Relaxed structures: R-3 Y6WO12(11-20) on Fd-3m Si(110)

2 cells of Y6WO12(11-20) on 5 of Si(110), with [0001] along [1-11]; the film is strained by +1.2% and −1.4% in the plane and +0.4% along its normal. The learned potential PET-MAD placed the film on the substrate, for up to three pairs of terminations. DFT then relaxed up to 6 Å on each side of the interface, with the rest of the substrate held and the rest of the film rigid, and the same atoms of each slab alone.

The interface (10 H, 96 O, 120 Si, 8 W and 48 Y atoms), relaxed in r2SCAN+rVV10:
282
Lattice="-7.6806 5.431 0 -3.8403 -10.862 0 0 0 57.6" pbc="T T F"
H -3.832 -8.639 7.177
H -9.589 -6.282 7.176
H -5.749 -6.282 7.176
H -7.672 -3.208 7.177
H -3.832 -3.208 7.177
H -9.589 -0.851 7.176
H -5.749 -0.851 7.176
H -1.909 -0.851 7.176
H -7.672 2.223 7.177
H -3.832 2.223 7.177
Si -3.832 -9.507 8.393
Si -9.593 -5.411 8.392
Si -5.753 -5.411 8.392
Si -1.913 -5.411 8.392
Si -7.672 -4.076 8.393
Si -3.832 -4.076 8.393
Si -5.753 0.02 8.392
Si -1.913 0.02 8.392
Si -7.672 1.355 8.393
Si -3.832 1.355 8.393
Si -7.675 -8.139 10.293
Si -3.834 -8.139 10.293
Si -9.594 -6.785 10.291
Si -5.754 -6.785 10.291
Si -7.675 -2.708 10.293
Si -3.834 -2.708 10.293
Si -9.594 -1.354 10.291
Si -5.754 -1.354 10.291
Si -1.913 -1.354 10.291
Si -7.675 2.723 10.293
Si -3.836 -9.503 12.205
Si -9.598 -5.427 12.206
Si -5.758 -5.427 12.206
Si -1.918 -5.427 12.206
Si -7.677 -4.072 12.205
Si -3.836 -4.072 12.205
Si -5.758 0.004 12.206
Si -1.918 0.004 12.206
Si -7.677 1.359 12.205
Si -3.836 1.359 12.205
Si -3.84 -8.147 14.12
Si -5.76 -6.789 14.12
Si -7.681 -2.716 14.12
Si -3.84 -2.716 14.12
Si -9.601 -1.358 14.12
Si -5.76 -1.358 14.12
Si -1.92 -1.358 14.12
Si -7.681 2.716 14.12
Si -3.84 2.716 14.12
Si -5.76 4.073 14.12
Si -3.84 -9.504 16.04
Si -9.601 -5.431 16.04
Si -5.76 -5.431 16.04
Si -1.92 -5.431 16.04
Si -7.681 -4.073 16.04
Si -3.84 -4.073 16.04
Si -5.76 0 16.04
Si -1.92 0 16.04
Si -7.681 1.358 16.04
Si -3.84 1.358 16.04
Si -3.84 -8.147 17.96
Si -5.76 -6.789 17.96
Si -7.681 -2.716 17.96
Si -3.84 -2.716 17.96
Si -9.601 -1.358 17.96
Si -5.76 -1.358 17.96
Si -1.92 -1.358 17.96
Si -7.681 2.716 17.96
Si -3.84 2.715 17.96
Si -5.76 4.073 17.96
Si -3.84 -9.504 19.88
Si -9.601 -5.431 19.88
Si -5.76 -5.431 19.88
Si -1.92 -5.431 19.88
Si -7.681 -4.073 19.88
Si -3.84 -4.073 19.88
Si -5.76 0 19.88
Si -1.92 0 19.88
Si -7.681 1.358 19.88
Si -3.84 1.358 19.88
Si -3.84 -8.147 21.8
Si -5.76 -6.789 21.8
Si -7.681 -2.716 21.8
Si -3.84 -2.716 21.8
Si -9.601 -1.358 21.8
Si -5.76 -1.358 21.8
Si -1.92 -1.358 21.8
Si -7.681 2.716 21.8
Si -3.84 2.715 21.8
Si -5.76 4.073 21.8
Si -3.84 -9.504 23.72
Si -9.601 -5.431 23.72
Si -5.76 -5.431 23.72
Si -1.92 -5.431 23.72
Si -7.681 -4.073 23.72
Si -3.84 -4.073 23.72
Si -5.76 0 23.72
Si -1.92 0 23.72
Si -7.681 1.358 23.72
Si -3.84 1.358 23.72
Si -9.616 -6.769 25.648
Si -5.764 -6.797 25.634
Si -7.672 -2.715 25.634
Si -3.855 -2.718 25.608
Si -9.605 -1.374 25.634
Si -1.922 -1.368 25.639
Si -3.846 -8.159 25.673
Si -5.758 -1.339 25.679
Si -7.684 2.708 25.659
Si -3.858 2.729 25.657
Si -3.841 -4.163 27.479
Si -1.956 0.032 27.522
Si -7.735 1.241 27.545
Si -5.816 -5.464 27.591
Si -9.609 -5.366 27.555
Si -7.678 -4.024 27.573
Si -9.636 -0.111 27.605
Si -5.734 0.011 27.649
Si -3.839 1.438 27.624
Si -3.865 -9.449 27.668
Si -3.772 -2.298 28.815
Si -7.724 2.976 29.041
Si -5.876 -7.17 29.222
Si -5.659 3.837 29.189
Si -7.769 -2.787 29.541
Si -5.809 -1.389 29.624
Si -9.575 -1.241 29.646
Si -1.867 -1.146 29.565
Si -3.773 -8.087 29.699
Si -3.891 2.438 29.815
O -3.689 -8.908 31.14
O -5.594 -0.801 31.16
Y -9.329 -4.984 31.522
Y -3.59 -2.367 31.723
O -1.905 -3.535 32.349
Y -1.298 0.466 32.344
O -7.694 -6.183 32.356
Y -7.076 -2.266 32.433
O -7.045 4.856 32.422
O -5.196 -3.418 32.455
O -6.6 -8.738 32.801
Y -2.863 -7.056 32.948
O -8.936 -3.385 32.867
O -3.165 -0.656 32.867
O -8.509 -0.608 32.868
Y -4.786 1.067 32.896
O -5.091 -6.552 33.292
O -6.997 1.605 33.294
W -6.817 -7.059 33.712
W -8.704 1.082 33.739
O -2.88 -5.134 34.234
O -4.798 3.003 34.195
Y -5.064 -4.259 34.504
O -6.811 -2.681 34.522
O -1.049 0.069 34.456
Y -6.964 3.929 34.458
O -4.817 0.169 34.84
O -2.892 -7.978 34.863
O -7.012 -5.512 34.885
O -1.239 -2.775 34.868
Y -8.615 -3.748 35.186
Y -2.836 -1.009 35.19
O -6.291 -7.973 35.417
O -8.197 0.181 35.438
O -10.157 -5.138 35.726
O -4.372 -2.422 35.714
Y -4.4 -9.309 35.998
Y -6.306 -1.167 36.012
Y -2.675 -6.217 36.289
Y -4.601 1.938 36.267
O -4.599 -4.979 36.541
O -6.516 3.169 36.505
O -8.499 -2.147 36.971
O -2.738 0.568 36.971
Y -6.136 -6.41 37.133
Y -8.056 1.736 37.133
O -4.17 -7.583 37.331
O -6.09 0.564 37.331
O -7.687 -4.627 37.498
O -1.927 -1.912 37.498
O -7.951 -7.489 37.814
Y -9.659 -5.951 37.752
O -2.19 -4.774 37.814
Y -3.899 -3.236 37.752
O -4.189 -10.542 38.075
O -6.11 -2.395 38.075
W -7.852 -3.028 38.58
W -2.092 -0.312 38.58
O -9.596 -3.661 39.083
O -3.835 -0.945 39.083
O -5.836 -6.711 39.345
O -7.756 1.435 39.345
Y -4.127 -8.25 39.409
Y -6.047 -0.104 39.409
O -8.017 -1.427 39.66
O -2.256 1.288 39.66
O -9.614 -6.618 39.829
O -3.853 -3.903 39.829
Y -7.651 -7.79 40.028
Y -1.89 -5.074 40.028
O -7.207 -3.905 40.19
O -1.446 -1.19 40.19
O -3.416 -6.495 40.632
O -5.336 1.652 40.632
Y -5.329 -5.254 40.878
Y -7.249 2.893 40.878
Y -9.416 -4.874 41.169
Y -3.656 -2.159 41.169
O -3.649 -9.064 41.416
O -5.57 -0.918 41.416
O -7.539 -6.221 41.859
O -1.778 -3.505 41.859
Y -7.096 -2.337 42.021
Y -1.335 0.378 42.021
O -5.13 -3.509 42.219
O -7.051 4.637 42.219
O -6.727 -8.701 42.387
O -8.648 -0.554 42.387
Y -2.939 -7.309 42.64
Y -4.859 0.838 42.64
O -8.911 -3.416 42.702
O -3.15 -0.7 42.702
O -5.149 -6.468 42.963
O -7.07 1.678 42.963
W -6.892 -7.101 43.468
W -8.812 1.045 43.468
O -2.875 -5.018 43.971
O -4.795 3.128 43.971
O -6.796 -2.638 44.233
O -1.036 0.078 44.233
Y -5.087 -4.177 44.297
Y -7.007 3.969 44.297
O -7.057 -5.5 44.548
O -1.296 -2.785 44.548
O -2.893 -7.976 44.717
O -4.813 0.17 44.717
Y -8.611 -3.717 44.916
Y -2.85 -1.001 44.916
O -6.247 -7.979 45.078
O -8.167 0.168 45.078
O -10.136 -5.148 45.52
O -4.376 -2.432 45.52
Y -4.401 -9.356 45.784
Y -6.322 -1.21 45.784
Y -2.684 -6.254 46.011
Y -4.604 1.892 46.011
O -4.62 -4.984 46.322
O -6.54 3.163 46.322
O -8.434 -2.139 46.679
O -2.674 0.577 46.679
Y -6.169 -6.372 46.86
Y -8.089 1.774 46.86
O -4.197 -7.556 47.168
O -7.717 -4.631 47.183
O -1.956 -1.916 47.183
O -6.117 0.59 47.168
O -7.968 -7.491 47.509
O -2.207 -4.776 47.509
Y -9.681 -5.858 47.583
Y -3.921 -3.142 47.583
O -4.144 -10.437 47.812
O -6.064 -2.291 47.812
W -7.844 -3.083 48.386
W -2.084 -0.368 48.386
O -9.584 -3.57 48.762
O -3.823 -0.855 48.762
Y -4.134 -8.381 49.118
Y -6.054 -0.234 49.118
O -5.953 -6.775 49.203
O -7.873 1.372 49.203
O -7.983 -1.447 49.393
O -2.223 1.269 49.393
Y -7.741 -8.067 49.526
Y -1.98 -5.351 49.526
O -9.507 -6.701 49.668
O -6.938 -3.986 49.695
O -3.746 -3.985 49.668
O -1.178 -1.27 49.695
O -3.515 -6.683 50.434
Y -5.187 -5.242 50.408
O -5.435 1.463 50.434
Y -7.107 2.905 50.408

The strained slab of R-3 Y6WO12(11-20) alone (96 O, 8 W and 48 Y atoms), relaxed in r2SCAN+rVV10:
152
Lattice="-7.6806 5.431 0 -3.8403 -10.862 0 0 0 32" pbc="T T F"
O -3.557 -8.875 6.583
Y -9.552 -4.882 6.622
Y -3.791 -2.167 6.622
O -5.477 -0.729 6.583
O -7.819 -6.144 7.324
O -2.059 -3.429 7.324
O -5.236 -3.415 7.363
O -7.156 4.732 7.363
Y -7.01 -2.049 7.513
Y -1.25 0.667 7.513
O -6.774 -8.688 7.627
O -8.694 -0.542 7.627
O -8.793 -3.349 7.827
O -3.033 -0.633 7.827
Y -2.939 -7.172 7.909
Y -4.859 0.974 7.908
O -5.172 -6.568 8.251
O -7.092 1.578 8.251
W -6.915 -7.043 8.644
W -8.835 1.103 8.645
O -2.931 -5.126 9.212
O -4.851 3.021 9.213
Y -5.075 -4.27 9.447
Y -6.995 3.877 9.447
O -6.785 -2.643 9.517
O -1.024 0.073 9.517
O -2.886 -8.01 9.849
O -7.041 -5.497 9.837
O -1.28 -2.781 9.837
O -4.806 0.136 9.849
Y -8.59 -3.755 10.168
Y -2.829 -1.039 10.168
O -6.315 -7.991 10.342
O -8.235 0.155 10.342
O -10.133 -5.151 10.694
O -4.373 -2.436 10.694
Y -4.387 -9.312 11.02
Y -6.307 -1.166 11.02
Y -2.675 -6.211 11.244
Y -4.596 1.936 11.244
O -4.618 -4.984 11.501
O -6.538 3.162 11.501
O -8.507 -2.152 11.947
O -2.747 0.564 11.947
Y -6.144 -6.415 12.108
Y -8.064 1.732 12.108
O -4.179 -7.587 12.307
O -6.099 0.56 12.307
O -7.696 -4.632 12.474
O -1.935 -1.916 12.474
Y -9.667 -5.955 12.728
Y -3.907 -3.24 12.728
O -7.959 -7.493 12.79
O -2.199 -4.778 12.79
O -4.198 -10.546 13.051
O -6.118 -2.399 13.051
W -7.861 -3.032 13.556
W -2.1 -0.317 13.556
O -9.604 -3.665 14.059
O -3.844 -0.95 14.059
O -5.844 -6.715 14.321
O -7.765 1.431 14.321
Y -4.135 -8.255 14.384
Y -6.056 -0.108 14.384
O -8.025 -1.431 14.636
O -2.265 1.284 14.636
O -9.622 -6.623 14.805
O -3.862 -3.907 14.805
Y -7.659 -7.794 15.004
Y -1.899 -5.079 15.004
O -7.215 -3.91 15.165
O -1.455 -1.194 15.165
O -3.424 -6.499 15.607
O -5.344 1.648 15.607
Y -5.337 -5.258 15.854
Y -7.257 2.888 15.854
Y -9.424 -4.879 16.145
Y -3.664 -2.163 16.145
O -3.658 -9.069 16.392
O -5.578 -0.922 16.392
O -7.547 -6.225 16.835
O -1.786 -3.509 16.835
Y -7.104 -2.342 16.997
Y -1.344 0.374 16.997
O -5.139 -3.514 17.195
O -7.059 4.633 17.195
O -6.736 -8.705 17.363
O -8.656 -0.559 17.363
Y -2.947 -7.313 17.616
Y -4.867 0.833 17.616
O -8.919 -3.42 17.678
O -3.159 -0.705 17.678
O -5.158 -6.473 17.939
O -7.078 1.674 17.939
W -6.9 -7.105 18.444
W -8.821 1.041 18.444
O -2.883 -5.023 18.947
O -4.804 3.124 18.947
O -6.804 -2.642 19.209
O -1.044 0.073 19.209
Y -5.095 -4.181 19.273
Y -7.016 3.965 19.273
O -7.065 -5.505 19.524
O -1.305 -2.789 19.524
O -2.901 -7.98 19.693
O -4.822 0.166 19.693
Y -8.619 -3.721 19.892
Y -2.859 -1.005 19.892
O -6.255 -7.983 20.053
O -8.175 0.164 20.053
O -10.145 -5.152 20.496
O -4.384 -2.437 20.496
Y -4.41 -9.36 20.76
Y -6.33 -1.214 20.76
Y -2.693 -6.259 20.986
Y -4.613 1.888 20.986
O -4.628 -4.988 21.298
O -6.548 3.159 21.298
O -8.442 -2.143 21.654
O -2.682 0.573 21.654
Y -6.178 -6.376 21.836
Y -8.098 1.77 21.836
O -4.206 -7.56 22.144
O -6.126 0.586 22.144
O -7.725 -4.636 22.159
O -1.965 -1.92 22.159
O -7.976 -7.496 22.485
O -2.216 -4.78 22.485
Y -9.69 -5.862 22.559
Y -3.929 -3.146 22.559
O -4.152 -10.442 22.788
O -6.073 -2.295 22.788
W -7.852 -3.088 23.362
W -2.092 -0.372 23.362
O -9.592 -3.575 23.737
O -3.832 -0.859 23.737
Y -4.142 -8.385 24.093
Y -6.062 -0.238 24.093
O -5.961 -6.779 24.179
O -7.882 1.368 24.179
O -7.992 -1.451 24.369
O -2.231 1.264 24.369
Y -7.749 -8.071 24.501
Y -1.989 -5.356 24.501
O -9.515 -6.705 24.644
O -3.754 -3.99 24.644
O -6.947 -3.99 24.671
O -1.186 -1.275 24.671
O -3.523 -6.688 25.409
Y -5.195 -5.246 25.384
O -5.443 1.459 25.409
Y -7.116 2.901 25.384
